Relaxed structures: amorphous Ta50Sr27Hf18Si5 oxide

A learned potential made each cell by melting and quenching, and DFT then relaxed it at 0 K.

A cell of the glass, with its volume free (Hf6O65Si2Sr9Ta16), relaxed in r2SCAN+rVV10:
98
Lattice="11.046 0 0 0 11.046 0 0 0 11.046" pbc="T T T"
Si 0.994 5.227 0.228
O 7.236 6.418 0.28
O 3.57 3.381 0.5
O 8.093 1.321 0.606
Sr 1.144 9.852 0.606
O 9.609 3.627 0.677
Ta 2.821 1.567 0.918
O 6.404 3.746 0.864
O 10.473 8.172 0.913
O 1.024 1.332 1.007
O 5.216 1.403 0.959
Ta 6.487 7.993 1.122
O 4.417 7.331 1.237
O 9.707 10.499 1.234
O 5.834 9.8 1.355
O 3.307 10.77 1.391
O 0.952 5.015 1.817
Ta 4.903 3.288 1.924
Sr 8.289 5 2.041
Sr 10.075 1.75 2.339
O 7.878 8.492 2.436
O 3.42 2.127 2.734
O 6.188 6.845 2.75
O 4.31 4.865 2.846
O 2.174 7.263 2.776
Hf 9.828 9.064 2.803
O 9.905 6.71 3.003
O 0.778 9.541 3.111
Ta 4.175 6.807 3.273
O 5.983 2.42 3.368
Ta 0.576 6.144 3.423
Sr 4.912 11.022 3.412
O 3.924 8.709 3.65
O 9.388 10.874 3.816
O 8.615 3.246 4.072
Hf 7.232 7.789 4.339
Ta 2.061 8.787 4.288
O 0.454 4.669 4.472
Sr 2.861 3.687 4.588
O 0.987 1.914 4.737
O 9.106 8.62 4.733
O 2.654 10.588 4.742
O 2.939 6.171 4.779
O 0.631 7.535 4.849
Ta 7.088 2.684 4.946
O 5.285 6.982 4.932
O 6.662 9.548 5.011
O 5.821 3.998 5.449
O 7.122 0.85 5.473
Ta 8.522 10.466 5.509
O 7.77 6.302 5.582
Ta 1.941 0.912 5.917
O 3.435 1.949 6.192
Sr 10.38 3.355 6.214
O 2.473 8.412 6.33
Hf 5.964 5.776 6.387
O 9.742 0.632 6.62
Ta 2.644 6.433 6.732
O 7.873 2.979 6.818
Sr 9.839 7.197 6.799
O 1.017 10.351 6.905
O 1.139 5.53 7.025
O 3.996 5.181 7.094
O 8.469 9.421 7.051
O 1.085 1.809 7.51
Sr 6.101 9.796 7.572
O 5.954 7.405 7.651
O 3.73 10.332 7.931
O 6.826 4.967 8.136
Ta 10.866 0.443 8.201
Si 7.193 3.382 8.217
Ta 2.266 9.339 8.22
O 9.897 4.571 8.303
O 2.924 7.41 8.507
O 5.843 2.603 8.742
Sr 3.286 3.05 8.654
O 8.587 7.049 8.976
O 0.137 8.124 9.085
Hf 6.64 6.619 9.346
O 1.131 10.547 9.296
O 10.503 1.896 9.388
O 9.45 10.631 9.367
O 8.104 3.111 9.546
O 4.762 5.788 9.84
Ta 10.122 3.656 9.893
O 6.512 0.026 10.006
O 3.458 1.01 10.19
O 5.548 8.299 10.241
O 1.084 3.936 10.29
Ta 9.908 7.56 10.257
O 3.102 9.121 10.253
Ta 3.707 7.182 10.419
Hf 6.573 2.1 10.666
O 10.56 5.8 10.707
O 8.053 8.762 10.914
Hf 4.632 10.469 10.871
Ta 8.42 10.641 10.886
O 2.108 6.357 10.955

A cell of the glass, with its volume free (Hf6O68SiSr9Ta18), relaxed in r2SCAN+rVV10:
102
Lattice="11.3271 0 0 0 11.3271 0 0 0 11.3271" pbc="T T T"
O 3.906 0.051 0.025
O 8.258 7.945 0.414
Ta 2.889 7.789 0.747
O 6.068 10.02 0.926
Ta 9.884 11.051 0.915
O 8.971 1.422 1.15
O 10.43 9.122 1.084
O 2.222 9.386 1.224
Si 4.901 11.13 1.246
O 5.693 4.982 1.392
Sr 0.186 5.175 1.638
O 5.401 1.294 1.717
O 4.521 7.886 1.747
O 1.092 2.886 1.848
O 2.204 6.406 1.761
O 8.462 10.312 2.05
O 9.436 3.717 2.293
Ta 8.719 8.451 2.311
O 10.916 0.394 2.361
O 9.936 6.955 2.626
O 4.298 10.501 2.648
O 6.985 7.728 2.759
Ta 9.694 1.986 2.943
Sr 7.603 5.206 3.081
Ta 5.454 8.964 3.147
Sr 1.555 10.44 3.093
O 3.527 3.578 3.228
Sr 4.021 5.868 3.199
Ta 4.64 2.054 3.29
O 2.769 1.287 3.625
Ta 1.597 2.875 3.627
O 6.125 3.196 3.805
O 0.821 8.131 3.824
O 8.174 1.542 3.915
O 1.316 4.792 4.048
O 11.142 2.323 4.172
O 9.032 8.677 4.225
O 6.656 10.072 4.159
O 4.468 8.132 4.42
Ta 10.655 7.403 4.563
O 5.118 1.174 4.887
O 9.688 5.651 4.86
O 9.932 11.246 5.157
Ta 6.912 2.163 5.361
O 6.777 5.465 5.446
Hf 8.082 10.274 5.484
O 1.571 10.794 5.509
O 1.978 3.032 5.748
O 3.519 5.502 5.94
O 0.634 6.528 5.911
O 10.632 8.873 5.906
O 8.346 3.17 6.019
Ta 1.724 4.914 6.01
Sr 2.667 8.359 6.067
O 7.254 0.586 6.371
Sr 3.241 1.028 6.433
Hf 8.615 5.091 6.431
Ta 11.262 10.772 6.36
O 5.718 3.08 6.731
O 7.202 9.02 6.786
Hf 5.388 5.066 6.853
O 8.903 7.098 6.967
O 5.22 7.197 7.364
O 0.837 9.281 7.611
O 9.474 10.346 7.648
O 3.665 9.964 7.739
O 0.074 0.698 7.837
Hf 10.199 8.382 7.829
O 1.249 4.71 7.874
O 7.146 5.576 7.936
Ta 7.166 7.536 7.908
O 9.699 4.501 8.163
O 2.551 7.392 8.361
O 3.98 1.213 8.762
Sr 6.465 1.73 8.753
O 4.655 5.16 8.85
O 11.112 6.973 8.893
Ta 11.158 4.992 9.143
Ta 4.26 7.078 9.122
Ta 10.024 0.218 9.153
O 8.911 1.639 9.152
O 8.55 8.206 9.231
Ta 1.56 8.897 9.384
Ta 4.008 10.803 9.375
O 6.082 7.87 9.607
O 5.95 10.63 9.554
O 10.886 9.384 9.662
O 1.993 10.678 9.761
O 3.545 8.7 10.21
O 0.173 3.616 10.335
O 6.53 3.573 10.341
O 8.712 10.617 10.542
Hf 7.118 9.37 10.652
O 10.998 0.51 10.797
Hf 10.177 7.783 10.82
Sr 1.878 1.86 10.942
O 10.174 5.777 10.886
O 3.972 6.297 10.878
O 1.099 7.706 10.872
Sr 8.875 3.395 10.995
Ta 5.046 4.513 11.039
O 3.741 3.319 11.318

A cell of the glass, with its volume free (Hf6O65Si2Sr9Ta16), relaxed in r2SCAN+rVV10:
98
Lattice="11.1285 0 0 0 11.1285 0 0 0 11.1285" pbc="T T T"
Ta 0.296 0.497 0.057
O 10.279 7.296 0.23
O 4.773 10.241 0.17
O 2.016 10.879 0.244
O 6.677 0.584 0.554
O 8.386 4.867 0.706
O 5.208 5.988 0.827
O 5.582 2.948 1.125
Ta 4.998 1.065 1.187
O 11.095 4.841 1.168
Ta 1.179 7.255 1.215
Hf 9.563 8.98 1.326
O 0.562 9.243 1.316
O 9.955 0.23 1.372
O 0.985 2.068 1.411
Sr 8.137 2.532 1.516
Ta 1.493 3.818 1.575
O 2.846 8.264 1.573
Ta 9.496 5.945 1.667
O 8.244 7.439 1.849
Ta 5.113 4.596 2.01
O 3.542 0.13 2.271
O 2.01 5.868 2.325
Ta 2.262 9.912 2.347
O 3.364 3.718 2.522
O 10.872 7.272 2.613
Sr 5.922 7.657 2.777
O 6.687 4.741 3.012
O 6.08 9.963 2.983
O 5.312 1.486 3.224
O 9.467 9.611 3.256
O 0.941 11.082 3.259
Ta 10.22 0.253 3.455
O 9.38 5.327 3.466
O 4.43 5.76 3.537
O 10.218 2.174 3.561
O 1.208 3.746 3.584
O 8.098 0.779 3.661
Ta 6.351 0.199 4.134
Sr 2.725 1.772 4.098
Ta 2.67 5.225 4.11
O 2.656 9.274 4.087
Hf 10.529 4.045 4.633
O 8.377 3.423 4.654
Sr 9.855 7.719 4.747
Hf 7.456 5.246 4.853
O 7.291 7.218 4.872
O 2.762 6.837 5.2
O 0.872 5.333 5.326
O 9.903 0.211 5.384
Ta 8.75 1.813 5.536
O 3.291 4.001 5.505
O 6.761 1.605 5.635
O 6.091 10.397 5.888
O 9.328 5.497 5.959
Ta 2.253 8.622 5.953
O 0.481 8.915 5.993
O 1.713 1.082 6.149
O 10.329 2.81 6.171
O 6.282 4.689 6.302
O 4.328 1.424 6.6
O 3.188 10.105 6.78
Si 2.968 0.596 6.988
Hf 4.703 3.777 7.076
Hf 1.881 5.556 7.092
Sr 6.712 8.217 7.096
Ta 6.349 0.636 7.37
O 8.398 1.588 7.442
Si 9.595 5.778 7.565
O 2.223 7.538 7.554
O 3.839 5.462 7.692
Sr 10.971 1.116 7.791
O 0.035 6.098 7.824
O 6.18 2.45 8.022
O 8.728 7.074 8.023
O 1.643 3.797 8.204
O 7.428 10.47 8.302
O 9.21 4.414 8.354
O 2.558 0.862 8.6
O 5.083 11.085 8.802
O 4.106 3.241 8.944
Ta 7.717 3.339 8.887
Sr 0.335 8.204 9.092
O 6.638 4.713 9.4
O 5.997 8.309 9.537
O 2.807 9.117 9.517
Ta 2.471 2.839 9.584
Sr 3.95 6.822 9.833
O 10.826 10.561 9.809
O 0.615 1.94 10.013
Ta 3.493 10.708 9.961
Hf 6.637 10.079 10.165
O 8.314 2.372 10.278
Sr 7.658 6.694 10.302
O 1.634 6.779 10.638
O 3.746 1.512 10.932
O 8.225 9.318 11.032
O 2.467 4.047 11.058

A cell of the glass, with its volume free (Hf6O65Si2Sr9Ta16), relaxed in r2SCAN+rVV10:
98
Lattice="11.1159 0 0 0 11.1159 0 0 0 11.1159" pbc="T T T"
Ta 1.584 4.104 0.012
Ta 3.651 9.384 0.013
Sr 0.784 0.557 0.135
O 2.594 7.687 0.129
O 0.404 5.66 0.251
Ta 6.627 0.779 0.443
O 8.168 1.714 0.606
Ta 7.518 6.172 0.589
O 3.167 4.622 0.683
O 5.398 2.395 0.969
O 8.5 7.943 0.952
O 0.098 8.399 1.097
O 2.483 10.253 1.15
O 0.82 3.086 1.33
O 4.841 8.749 1.263
Sr 9.504 3.431 1.628
Sr 4.017 6.515 2.044
O 5.802 0.247 2.115
O 8.884 5.751 2.131
O 6.425 6.174 2.26
O 10.552 1.161 2.417
O 3.008 1.292 2.637
Hf 9.861 7.699 2.57
Ta 4.72 1.846 2.706
O 0.198 6.323 2.784
O 9.387 9.74 2.846
Sr 6.723 9.213 2.893
O 4.602 3.656 3.518
Sr 2.861 9.86 3.549
Sr 1.108 2.554 3.64
Ta 9.72 0.216 3.734
O 7.946 0.842 3.84
Hf 7.644 5.753 3.793
O 2.389 7.478 3.948
O 8.322 7.546 3.927
O 4.766 8.34 4.034
O 8.022 3.664 4.224
O 2.291 4.745 4.177
Ta 1.076 6.317 4.411
O 5.323 1.254 4.465
O 10.772 4.613 4.609
O 0.303 10.573 4.623
O 10.836 7.965 4.705
O 10.062 1.951 5.092
O 6.043 5.883 5.067
Hf 6.993 1.991 5.204
O 2.903 2.23 5.25
Ta 3.723 3.973 5.224
Si 10.748 9.383 5.53
Ta 9.585 3.672 5.656
Hf 4.958 7.521 5.746
O 9.2 9.911 5.726
O 6.499 8.941 5.855
O 5.508 3.501 6.072
O 8.485 5.532 6.098
O 3.818 5.668 6.148
O 1.057 6.228 6.409
O 2.855 10.392 6.362
O 7.481 0.702 6.606
O 7.902 3.215 6.777
Ta 6.74 4.903 6.776
Hf 2.928 1.123 6.875
Ta 7.53 9.98 6.944
O 0.263 9.132 6.993
O 3.387 7.769 7.112
O 2.488 3.874 7.156
O 10.486 3.81 7.37
O 6.179 6.779 7.421
Sr 10.1 6.962 7.57
O 1.17 1.39 7.674
Ta 2.499 5.899 7.721
Hf 2.102 9.126 7.829
O 4.36 1.336 8.199
O 6.023 10.33 8.156
Ta 0.855 3.116 8.432
O 8.476 9.139 8.369
O 6.563 4.63 8.617
O 1.486 7.386 8.802
O 3.999 5.679 8.903
Si 5.379 0.388 9.028
O 1.316 4.938 9.087
Sr 8.428 2.921 9.257
Ta 5.612 6.776 9.315
O 2.358 10.045 9.511
O 6.478 1.465 9.629
O 4.702 8.316 9.602
O 2.281 2.736 9.912
O 10.821 2.794 9.875
O 10.171 7.673 9.855
Sr 4.719 3.539 10.045
O 7.419 7.242 9.974
Ta 8.79 9.065 10.328
O 10.003 10.376 10.445
O 4.788 11.008 10.475
Ta 0.745 7.39 10.805
O 8.228 4.633 11
O 5.662 5.811 11.009
O 7.346 10.171 11.089

A cell of the glass, with its volume free (Hf6O68SiSr9Ta18), relaxed in r2SCAN+rVV10:
102
Lattice="11.2556 0 0 0 11.2556 0 0 0 11.2556" pbc="T T T"
O 2.767 0.477 0.025
O 5.337 1.342 0.063
Ta 4.528 10.868 0.483
O 10.903 0.098 0.716
O 3.434 4.2 0.67
O 6.289 4.375 0.82
O 1.444 6.987 0.774
O 1.457 9.661 0.803
Ta 1.768 5.158 0.9
O 4.969 6.52 1.066
Ta 1.604 0.171 1.544
O 9.497 2.594 1.464
O 5.55 9.733 1.601
O 1.204 2.077 1.689
Sr 7.042 2.164 1.723
O 0.195 4.534 1.833
O 7.328 7.507 1.945
Hf 4.676 4.65 2.282
Hf 1.517 8.324 2.298
O 3.481 0.139 2.383
Ta 5.409 7.923 2.352
O 4.678 2.65 2.56
Ta 10.94 2.809 2.561
O 2.754 5.6 2.588
O 3.52 8.208 2.706
O 10.659 8.227 2.718
Ta 8.87 7.53 3.004
O 8.569 9.656 3.043
O 8.884 5.558 3.108
O 1.185 10.347 3.186
O 6.247 0.571 3.402
O 10.745 1.008 3.43
O 6.522 4.16 3.484
O 5.2 6.462 3.674
Hf 10.425 10.26 3.745
Hf 4.34 1.326 3.921
O 8.916 3.085 3.98
Si 8.046 4.466 4.002
O 6.133 8.86 4.006
Ta 7.164 10.44 4.183
Hf 3.141 6.582 4.347
O 1.64 7.895 4.338
O 3.978 4.428 4.364
O 0.149 3.149 4.55
O 8.906 0.23 4.832
O 2.613 1.929 4.811
O 8.693 7.655 4.804
O 1.653 5.368 5.157
Ta 10.01 1.861 5.27
O 5.64 2.403 5.489
Ta 5.523 4.202 5.473
O 7.572 4.911 5.497
O 10.879 9.619 5.479
Ta 2.049 3.597 5.646
O 4.411 11.239 5.637
Sr 1.95 10.719 5.742
Sr 11.108 7.175 5.88
O 6.892 10.358 5.997
O 3.98 6.85 6.185
Sr 6.638 7.524 6.17
O 11.2 0.884 6.404
O 3.684 3.974 6.731
O 9.253 2.488 6.82
O 1.073 3.229 7.135
O 5.776 5.249 7.124
Sr 9.135 10.461 7.204
O 10.408 5.409 7.322
Ta 5.292 11.005 7.319
Ta 3.849 5.779 7.789
O 5.898 9.132 7.824
Sr 8.199 4.375 7.876
O 2.003 5.545 7.995
O 8.744 8.021 7.986
O 3.708 10.223 8.078
O 7.159 0.209 8.176
Hf 11.059 2.01 8.291
O 5.004 1.31 8.515
O 0.305 7.512 8.555
Ta 0.228 5.454 8.825
O 3.749 7.426 8.779
O 1.346 1.192 9.059
O 9.694 0.832 9.231
O 10.491 3.716 9.245
O 10.603 9.819 9.24
Ta 9.854 8.002 9.436
Ta 4.933 8.777 9.432
O 4.607 4.944 9.464
Sr 1.741 10.044 9.58
Ta 6.642 1.139 9.736
O 7.415 2.789 9.755
Sr 3.195 2.633 9.907
O 7.505 5.559 9.897
O 10.219 6.25 10.197
O 5.734 10.464 10.186
O 6.024 7.582 10.301
O 1.346 4.652 10.376
Ta 5.878 5.64 10.701
Ta 9.609 10.885 10.723
O 3.706 9.334 10.868
O 9.107 9.006 10.967
O 7.931 0.413 11.169
Sr 9.129 4.342 11.176

A cell of the glass, with its volume free (Hf6O65Si2Sr9Ta16), relaxed in r2SCAN+rVV10:
98
Lattice="11.1072 0 0 0 11.1072 0 0 0 11.1072" pbc="T T T"
Ta 3.783 10.591 0.013
Ta 9.283 7.028 0.073
O 2.732 8.741 0.072
Ta 4.684 3.124 0.269
O 10.342 5.172 0.548
O 2.613 6.141 1.017
O 3.172 2.957 1.233
Ta 9.939 3.476 1.223
O 5.318 4.776 1.332
Ta 4.607 6.514 1.271
O 0.279 7.305 1.266
O 8.953 1.573 1.357
O 6.413 2.123 1.415
O 4.4 10.217 1.717
O 0.449 3.029 1.844
Ta 1.873 8.156 1.758
Sr 9.399 10.259 1.765
Sr 1.798 1.13 2.039
O 8.996 6.939 2.082
O 1.107 9.835 2.082
O 5.939 7.486 2.245
O 8.718 3.808 2.612
O 3.578 7.743 2.608
Hf 7.673 2.033 3.075
Sr 2.438 4.323 3.141
O 7.776 0.064 3.446
O 10.979 0.419 3.44
Sr 7.2 5.637 3.391
Ta 10.321 7.089 3.425
Hf 5.068 8.974 3.466
O 3.179 2.046 3.737
O 1.222 7.866 3.716
O 10.159 9.027 3.702
O 0.078 5.409 3.763
O 2.559 10.581 4.102
O 4.718 4.942 4.171
Ta 0.767 9.856 4.232
O 5.299 10.922 4.307
O 6.839 3.135 4.521
O 6.88 8.735 4.51
O 0.459 2.791 4.566
Si 10.794 1.399 4.738
O 9.044 6.767 4.736
O 9.208 1.735 4.821
Ta 3.862 0.851 4.919
O 4.481 8.111 5.156
Ta 7.534 10.451 5.308
Ta 0.21 4.468 5.593
O 2.011 4.828 5.637
Ta 5.305 4.164 5.747
O 9.143 4.223 5.667
O 0.469 0.388 5.784
O 6.807 5.838 5.938
O 4.464 2.379 6.039
O 1.07 9.121 6.006
O 9.112 10.111 6.066
O 7.052 1.022 6.19
Ta 8.1 2.647 6.34
Sr 2.563 7.086 6.3
Hf 6.13 7.847 6.369
O 10.779 6.139 6.523
O 3.309 0.044 6.592
Ta 8.848 6.02 6.671
O 6.497 9.763 6.907
O 4.343 5.012 7.045
O 0.246 3.43 7.204
O 6.674 3.519 7.18
Ta 1.632 10.505 7.286
O 8.036 7.544 7.427
O 9.089 2.073 7.798
O 4.945 7.441 7.899
Sr 2.604 3.642 8.029
O 2.547 9.132 8.129
Sr 5.538 0.634 8.189
O 8.952 4.914 8.217
O 1.993 1.139 8.423
Sr 8.925 9.663 8.575
O 0.276 10.539 8.76
Hf 10.242 3.406 8.893
Sr 6.226 5.269 9.009
O 2.355 6.523 9.126
Hf 3.708 7.964 9.332
Si 0.964 0.691 9.618
O 0.809 4.229 9.679
O 4.712 9.813 9.728
O 10.646 6.965 9.8
O 7.563 0.34 9.922
O 6.366 2.922 10.005
O 4.064 4.086 9.962
O 10.96 1.737 10.053
Hf 1.064 5.943 10.54
O 8.938 3.224 10.553
O 7.787 6.246 10.59
O 4.479 1.203 10.726
O 4.963 7.001 10.66
O 1.924 0.172 10.854
Ta 7.592 1.867 10.914
O 9.008 8.863 10.977
